Relaxed surfaces of TaNiCo6 (P4/mmm)

Miller indices refer to the conventional cell with roughly a = 3.6 Å, c = 7.0 Å. A slab's termination, or an adsorbate's site, needn't be the most stable one. Unless it was free, the lattice is the bulk crystal's, which may come from another functional.

A (112) slab (30 Co, 5 Ni and 5 Ta atoms, net moment 45.4 μB), relaxed in r2SCAN:
40
Lattice="5.0983 0 0 0 8.6679 0 0 0 23.2675" pbc="T T F"
Co 1.284 3.355 7.466
Co 3.814 3.355 7.466
Ta 0 5.597 7.535
Ni 2.549 5.668 7.497
Co 0 1.238 7.571
Co 2.549 1.268 7.565
Co 1.308 7.851 7.636
Co 3.791 7.851 7.636
Co 1.266 1.904 9.493
Co 3.832 1.904 9.493
Ta 2.549 4.16 9.499
Ni 0 4.168 9.574
Co 1.262 6.405 9.603
Co 3.836 6.405 9.603
Co 0 8.488 9.607
Co 2.549 8.514 9.578
Co 1.277 0.425 11.596
Co 3.821 0.425 11.596
Ta 0 2.67 11.634
Ni 2.549 2.67 11.634
Co 0 7.004 11.634
Co 2.549 7.004 11.634
Co 1.277 4.916 11.672
Co 3.821 4.916 11.672
Ni 0 1.173 13.694
Co 0 5.521 13.661
Co 2.549 5.494 13.689
Co 1.262 7.603 13.665
Co 3.836 7.603 13.665
Ta 2.549 1.181 13.768
Co 1.266 3.437 13.774
Co 3.832 3.437 13.774
Co 1.308 6.158 15.631
Co 3.791 6.158 15.631
Co 0 4.103 15.697
Co 2.549 4.073 15.702
Ta 0 8.412 15.733
Co 1.284 1.986 15.801
Co 3.814 1.986 15.801
Ni 2.549 8.341 15.771

A (001) slab (12 Co, 2 Ni and 2 Ta atoms, net moment 18.6 μB), relaxed in r2SCAN with the first 8 atoms held:
16
Lattice="3.605 0 0 0 3.605 0 0 0 27.0643" pbc="T T F"
Co 1.803 0 10.749
Co 0 1.803 10.749
Ta 0 0 12.604
Ni 1.803 1.803 12.604
Co 1.803 0 14.46
Co 0 1.803 14.46
Co 0 0 16.109
Co 1.803 1.803 16.109
Co 1.803 0 7.432
Co 0 1.803 7.432
Co 0 0 9.085
Co 1.803 1.803 9.066
Co 1.803 0 17.771
Co 0 1.803 17.771
Ni 1.803 1.803 19.43
Ta 0 0 19.625

A (113) slab (72 Co, 12 Ni and 12 Ta atoms, net moment 111.8 μB), relaxed in r2SCAN:
96
Lattice="5.0983 0 0 0 20.7482 0 0 0 25.2349" pbc="T T F"
Ni 2.549 0.142 7.55
Ta 0 20.654 7.566
Co 1.274 2.131 8.047
Co 3.824 2.131 8.047
Co 1.294 12.443 8.073
Co 3.804 12.443 8.073
Co 2.549 4.179 8.339
Co 0 4.162 8.357
Co 0 14.471 8.406
Co 2.549 14.486 8.448
Co 1.29 6.231 8.623
Co 3.808 6.231 8.623
Co 1.248 16.57 8.693
Co 3.85 16.57 8.693
Ta 2.549 18.824 8.985
Ni 2.549 8.499 9.123
Ta 0 8.414 9.152
Ni 0 18.813 9.177
Co 1.312 10.616 9.62
Co 3.786 10.616 9.62
Co 1.253 0.228 9.67
Co 3.846 0.228 9.67
Co 0 2.292 10.089
Co 2.549 2.297 10.05
Co 0 12.67 10.064
Co 2.549 12.671 10.114
Co 1.276 4.373 10.358
Co 3.822 4.373 10.358
Co 1.27 14.735 10.422
Co 3.828 14.735 10.422
Ta 2.549 6.611 10.757
Ni 0 6.577 10.853
Ta 0 16.928 10.871
Ni 2.549 16.985 10.858
Co 1.239 8.767 11.361
Co 3.859 8.767 11.361
Co 1.305 19.154 11.353
Co 3.794 19.154 11.353
Co 2.549 10.803 11.733
Co 0 0.467 11.771
Co 2.549 0.477 11.79
Co 0 10.846 11.761
Co 1.273 2.53 12.146
Co 3.826 2.53 12.146
Co 1.279 12.897 12.177
Co 3.819 12.897 12.177
Ta 0 4.711 12.603
Ni 2.549 4.751 12.572
Ta 2.549 15.137 12.632
Ni 0 15.096 12.663
Co 1.27 6.951 13.058
Co 3.828 6.951 13.058
Co 1.276 17.318 13.089
Co 3.822 17.318 13.089
Co 0 19.371 13.445
Co 0 9.045 13.502
Co 2.549 9.002 13.474
Co 2.549 19.381 13.464
Co 1.244 0.693 13.882
Co 3.854 0.693 13.882
Co 1.31 11.08 13.874
Co 3.789 11.08 13.874
Ni 0 2.863 14.377
Ta 2.549 2.919 14.364
Ni 2.549 13.271 14.382
Ta 0 13.236 14.478
Co 1.279 5.112 14.813
Co 3.819 5.112 14.813
Co 1.273 15.475 14.877
Co 3.825 15.475 14.877
Co 0 7.177 15.121
Co 2.549 17.555 15.146
Co 2.549 7.178 15.171
Co 0 17.55 15.185
Co 1.237 9.232 15.615
Co 3.862 9.232 15.615
Co 1.296 19.619 15.565
Co 3.802 19.619 15.565
Ni 2.549 1.035 16.058
Ni 0 11.348 16.111
Ta 2.549 11.434 16.082
Ta 0 1.023 16.25
Co 1.301 3.277 16.542
Co 3.797 3.277 16.542
Co 1.259 13.617 16.612
Co 3.839 13.617 16.612
Co 0 5.361 16.786
Co 2.549 5.376 16.829
Co 0 15.669 16.896
Co 2.549 15.686 16.878
Co 1.255 7.404 17.162
Co 3.843 7.404 17.162
Co 1.275 17.717 17.188
Co 3.824 17.717 17.188
Ni 0 19.706 17.685
Ta 2.549 19.942 17.669

A (111) slab (60 Co, 10 Ni and 10 Ta atoms, net moment 91.1 μB), relaxed in r2SCAN:
80
Lattice="5.0983 0 0 0 14.9181 0 0 0 26.8783" pbc="T T F"
Co 0 3.231 7.625
Co 2.549 3.21 7.61
Co 1.242 1.26 8.149
Co 3.856 1.26 8.149
Co 1.314 8.738 8.243
Co 3.785 8.738 8.243
Ni 0 14.05 8.629
Ta 0 6.58 8.708
Ni 2.549 6.608 8.664
Ta 2.549 13.993 8.656
Co 1.266 4.429 9.214
Co 3.832 4.429 9.214
Co 1.256 11.848 9.176
Co 3.842 11.848 9.176
Co 2.549 2.418 9.833
Co 0 9.917 9.795
Co 0 2.4 9.87
Co 2.549 9.955 9.859
Co 1.293 0.41 10.44
Co 3.805 0.41 10.44
Co 1.266 7.917 10.489
Co 3.832 7.917 10.489
Ta 2.549 5.748 11.028
Ta 0 13.137 10.964
Ni 2.549 13.162 11.026
Ni 0 5.755 11.063
Co 1.278 3.555 11.601
Co 3.821 3.555 11.601
Co 1.269 10.986 11.618
Co 3.829 10.986 11.618
Co 0 1.55 12.218
Co 2.549 1.551 12.213
Co 0 9.019 12.258
Co 2.549 9.015 12.291
Co 1.268 14.473 12.847
Co 3.83 14.473 12.847
Co 1.279 7.029 12.9
Co 3.819 7.029 12.9
Ta 0 4.846 13.439
Ni 2.549 4.846 13.439
Ni 0 12.305 13.439
Ta 2.549 12.305 13.439
Co 1.279 2.662 13.978
Co 3.819 2.662 13.978
Co 1.268 10.136 14.031
Co 3.83 10.136 14.031
Co 0 0.672 14.62
Co 2.549 0.676 14.587
Co 0 8.141 14.661
Co 2.549 8.14 14.665
Co 1.278 6.136 15.277
Co 3.821 6.136 15.277
Co 1.269 13.623 15.26
Co 3.829 13.623 15.26
Ni 0 3.936 15.816
Ta 2.549 3.943 15.851
Ni 2.549 11.447 15.852
Ta 0 11.472 15.914
Co 1.266 1.774 16.389
Co 3.832 1.774 16.389
Co 1.293 9.281 16.438
Co 3.805 9.281 16.438
Co 0 7.291 17.008
Co 2.549 7.273 17.046
Co 2.549 14.654 17.02
Co 0 14.692 17.083
Co 1.266 5.262 17.664
Co 3.832 5.262 17.664
Co 1.256 12.761 17.703
Co 3.842 12.761 17.703
Ta 0 3.111 18.17
Ni 2.549 3.083 18.215
Ni 0 10.559 18.25
Ta 2.549 10.616 18.222
Co 1.314 0.953 18.635
Co 3.785 0.953 18.635
Co 1.242 8.431 18.73
Co 3.856 8.431 18.73
Co 0 6.46 19.253
Co 2.549 6.481 19.268
